Relaxed surfaces of CuCrO4 (P21/m)

Miller indices refer to the conventional cell with roughly a = 4.7 Å, b = 6.3 Å, c = 5.0 Å, beta = 110.3°. A slab's termination, or an adsorbate's site, needn't be the most stable one. Unless it was free, the lattice is the bulk crystal's, which may come from another functional.

A (001) slab (12 Cr, 12 Cu and 48 O atoms), relaxed in r2SCAN+rVV10:
72
Lattice="6.2832 0 0 0 9.4827 0 0 0 29.9756" pbc="T T F"
O 1.571 2.636 7.185
O 1.571 7.378 7.185
Cr 1.571 2.344 8.717
Cr 1.571 7.085 8.717
O 0.224 1.476 9.113
O 2.917 1.476 9.113
O 0.224 6.217 9.113
O 2.918 6.217 9.113
O 1.571 3.877 9.579
O 1.571 8.619 9.579
Cu 0.052 0.04 10.333
Cu 3.089 0.04 10.334
Cu 0.052 4.781 10.334
Cu 3.09 4.781 10.333
O 4.712 0.84 11.033
O 4.713 5.581 11.033
O 3.39 3.22 11.392
O 6.035 3.219 11.392
O 3.39 7.961 11.392
O 6.034 7.961 11.392
O 1.571 0.834 11.83
Cr 4.712 2.383 11.832
O 1.571 5.575 11.83
Cr 4.712 7.124 11.832
Cr 1.571 0.632 13.441
O 4.712 2.198 13.446
Cr 1.571 5.373 13.441
O 4.713 6.939 13.446
O 0.241 4.541 13.869
O 2.9 4.541 13.869
O 0.241 9.283 13.869
O 2.9 9.283 13.869
O 1.571 2.174 14.225
O 1.571 6.916 14.225
Cu 0 3.009 14.988
Cu 3.142 3.009 14.988
Cu 0 7.75 14.988
Cu 3.142 7.75 14.988
O 4.712 3.843 15.751
O 4.712 8.584 15.751
O 3.383 1.476 16.107
O 6.042 1.476 16.107
O 3.383 6.217 16.107
O 6.042 6.217 16.107
Cr 4.712 0.644 16.535
O 1.571 3.819 16.529
Cr 4.712 5.386 16.535
O 1.57 8.561 16.529
O 4.713 0.442 18.146
Cr 1.571 3.634 18.143
O 4.712 5.183 18.146
Cr 1.571 8.375 18.143
O 0.249 2.798 18.583
O 2.893 2.798 18.584
O 0.249 7.539 18.584
O 2.893 7.539 18.583
O 1.571 0.436 18.943
O 1.571 5.177 18.943
Cu 3.194 1.236 19.642
Cu 6.231 1.236 19.642
Cu 3.194 5.977 19.642
Cu 6.231 5.977 19.642
O 4.712 2.14 20.397
O 4.712 6.881 20.397
O 3.366 4.541 20.863
O 6.059 4.541 20.863
O 3.365 9.282 20.863
O 6.059 9.283 20.863
Cr 4.713 3.673 21.258
Cr 4.712 8.415 21.258
O 4.713 3.381 22.791
O 4.712 8.122 22.791

A (120) slab (12 Cr, 12 Cu and 48 O atoms), relaxed in r2SCAN+rVV10:
72
Lattice="4.984 0 0 -1.6871 10.8872 0 0 0 30.633" pbc="T T F"
O 2.98 10.06 7.053
O 3.075 3.008 8.292
O 2.697 0.147 8.497
O 3.966 5.612 8.463
Cr 2.553 10.462 8.505
Cu 1.693 1.838 8.837
O 0.178 0.797 9.084
Cu 3.319 7.216 9.137
Cr 3.975 4.079 9.152
O 0.543 3.504 9.297
O 2.832 9.023 9.517
O 1.585 6.512 9.615
O 3.298 4.248 10.623
O 2.166 1.856 10.924
O -0.622 7.165 10.895
Cr 0.966 6.782 11.094
O -0.141 10.105 11.061
Cu 3.245 9.141 11.435
Cu 1.694 3.606 11.488
Cr 2.287 0.446 11.846
O 1.709 8.038 11.798
O 3.864 0.079 12.055
O 1.188 5.39 12.08
O 0.089 2.904 12.286
O 1.589 0.686 13.3
O -1.272 9.113 13.339
O 2.79 3.514 13.484
O 3.218 6.434 13.581
Cr 4.362 3.172 13.722
Cu 1.648 5.446 14.008
Cu 3.286 10.882 14.052
Cr -1.06 7.707 14.313
O 0.081 4.452 14.44
O 0.519 7.388 14.523
O 4.53 1.772 14.724
O 1.717 10.171 14.872
O 3.232 7.97 15.76
O 2.106 5.482 15.908
O -0.554 10.754 16.109
O 1.571 2.803 16.192
Cr 1.026 10.435 16.319
Cu 0.005 1.809 16.624
Cu 1.663 7.26 16.58
Cr 2.274 4.082 16.91
O 3.419 0.82 17.051
O 3.847 3.74 17.148
O 0.064 6.569 17.333
O 1.237 9.029 17.293
O 1.563 4.35 18.346
O 0.465 1.864 18.552
O 2.772 7.175 18.577
Cr -0.634 6.808 18.786
O 3.24 10.104 18.834
Cu -0.041 3.649 19.144
Cu 1.705 9.001 19.198
Cr 0.687 0.472 19.538
O 0.107 8.037 19.571
O 2.274 0.09 19.737
O -0.513 5.398 19.708
O 3.338 3.007 20.009
O 0.068 0.743 21.017
O 2.117 9.119 21.115
O 1.11 3.75 21.335
Cu 3.318 0.039 21.495
Cr 2.661 3.175 21.48
O 1.474 6.458 21.548
Cu -0.041 5.417 21.795
O -1.045 7.107 22.135
Cr 2.396 7.68 22.127
O 2.67 1.642 22.169
O 3.561 4.246 22.34
O 1.969 8.082 23.58

A (100) slab (8 Cr, 8 Cu and 32 O atoms), relaxed in r2SCAN+rVV10:
48
Lattice="4.984 0 0 0 6.2832 0 0 0 34.3954" pbc="T T F"
O 3.011 4.714 7.287
Cr 2.769 4.714 8.829
O 1.863 3.393 9.225
O 1.863 6.035 9.226
O 4.374 4.714 9.602
Cu 0.346 3.198 10.368
Cu 0.346 6.23 10.369
O 1.218 1.573 11.065
O 3.693 0.273 11.344
O 3.693 2.871 11.344
Cr 2.818 1.572 11.782
O 1.119 4.713 11.83
O 2.67 1.572 13.404
Cr 0.937 4.713 13.445
O 0.065 3.403 13.857
O 0.065 6.022 13.857
O 2.53 4.712 14.159
Cu 3.439 0.004 14.911
Cu 3.439 3.138 14.911
O 4.348 1.571 15.682
O 1.828 0.265 15.966
O 1.828 2.878 15.966
Cr 0.961 1.571 16.394
O 4.219 4.712 16.382
O 0.804 1.571 18.014
Cr 4.062 4.713 18.001
O 3.195 3.406 18.43
O 3.195 6.019 18.429
O 0.674 4.713 18.713
Cu 1.583 3.146 19.484
Cu 1.583 6.28 19.484
O 2.492 1.571 20.237
O 4.958 0.262 20.539
O 4.957 2.88 20.538
Cr 4.085 1.571 20.95
O 2.352 4.714 20.991
O 3.903 1.571 22.566
Cr 2.204 4.714 22.614
O 1.33 3.415 23.052
O 1.33 6.013 23.052
O 3.804 4.714 23.331
Cu 4.676 0.056 24.027
Cu 4.677 3.088 24.027
O 0.649 1.572 24.793
O 3.16 0.251 25.17
O 3.16 2.893 25.17
Cr 2.254 1.572 25.567
O 2.012 1.573 27.108

A (001) slab (20 Cr, 20 Cu and 80 O atoms), relaxed in r2SCAN+rVV10 with the first 44 atoms held:
120
Lattice="6.2832 0 0 0 9.4827 0 0 0 39.3218" pbc="T T F"
O 4.712 3.843 15.775
O 4.712 8.585 15.775
O 3.382 1.473 16.104
O 6.043 1.473 16.104
O 3.382 6.214 16.104
O 6.043 6.214 16.104
Cr 4.712 0.65 16.548
O 1.571 3.808 16.486
Cr 4.712 5.391 16.548
O 1.571 8.55 16.486
Cr 1.571 3.634 18.101
Cr 1.571 8.376 18.101
O 4.712 0.476 18.163
O 4.712 5.217 18.163
O 0.24 2.811 18.545
O 2.901 2.811 18.545
O 0.24 7.553 18.545
O 2.901 7.553 18.545
O 1.571 0.441 18.874
O 1.571 5.182 18.874
Cu 0 1.276 19.661
Cu 3.142 1.276 19.661
Cu 0 6.017 19.661
Cu 3.142 6.017 19.661
O 4.712 2.11 20.448
O 4.712 6.852 20.448
O 3.382 4.482 20.777
O 6.043 4.482 20.777
O 3.382 9.223 20.777
O 6.043 9.223 20.777
O 1.571 2.076 21.159
Cr 4.712 3.659 21.221
O 1.571 6.817 21.159
Cr 4.712 8.4 21.221
Cr 1.571 1.901 22.774
O 4.712 3.484 22.836
Cr 1.571 6.643 22.774
O 4.712 8.226 22.836
O 0.24 1.078 23.218
O 2.901 1.078 23.218
O 0.24 5.82 23.218
O 2.901 5.82 23.218
O 1.571 3.45 23.547
O 1.571 8.191 23.547
O 1.571 2.644 7.185
O 1.571 7.385 7.185
Cr 1.571 2.349 8.717
Cr 1.571 7.091 8.717
O 0.224 1.481 9.113
O 2.917 1.481 9.113
O 0.224 6.222 9.113
O 2.918 6.223 9.113
O 1.571 3.882 9.579
O 1.571 8.624 9.579
Cu 0.052 0.045 10.335
Cu 3.089 0.045 10.335
Cu 0.052 4.786 10.335
Cu 3.09 4.786 10.335
O 4.712 0.845 11.036
O 4.713 5.587 11.036
O 3.391 3.224 11.393
O 6.034 3.224 11.393
O 3.391 7.965 11.393
O 6.034 7.965 11.393
O 1.571 0.833 11.829
Cr 4.712 2.388 11.835
O 1.571 5.574 11.829
Cr 4.712 7.13 11.835
Cr 1.571 0.63 13.44
Cr 1.571 5.372 13.44
O 4.712 2.206 13.45
O 4.713 6.947 13.45
O 0.24 4.542 13.869
O 2.902 4.542 13.869
O 0.24 9.283 13.869
O 2.902 9.283 13.869
O 1.571 2.174 14.219
O 1.571 6.915 14.219
Cu 3.145 3.009 14.988
Cu 6.28 3.009 14.988
Cu 3.145 7.75 14.988
Cu 6.28 7.75 14.988
Cu 0.003 4.284 24.334
Cu 3.138 4.284 24.334
Cu 0.003 9.025 24.334
Cu 3.138 9.025 24.334
O 4.712 0.378 25.103
O 4.712 5.119 25.103
O 3.381 2.751 25.453
O 6.044 2.751 25.453
O 3.381 7.492 25.453
O 6.044 7.492 25.453
O 1.571 0.346 25.872
Cr 4.712 1.921 25.882
O 1.57 5.087 25.872
Cr 4.712 6.662 25.882
Cr 1.571 0.163 27.487
O 4.712 1.719 27.493
Cr 1.571 4.905 27.487
O 4.713 6.46 27.493
O 0.249 4.069 27.929
O 2.893 4.069 27.928
O 0.249 8.81 27.928
O 2.892 8.81 27.929
O 1.571 1.706 28.286
O 1.571 6.448 28.286
Cu 3.194 2.507 28.987
Cu 6.231 2.507 28.987
Cu 3.194 7.248 28.987
Cu 6.231 7.248 28.987
O 4.712 3.411 29.742
O 4.712 8.152 29.742
O 3.366 1.071 30.209
O 6.059 1.07 30.209
O 3.366 5.812 30.209
O 6.059 5.812 30.209
Cr 4.713 0.202 30.604
Cr 4.712 4.944 30.604
O 4.712 4.649 32.136
O 4.713 9.391 32.136
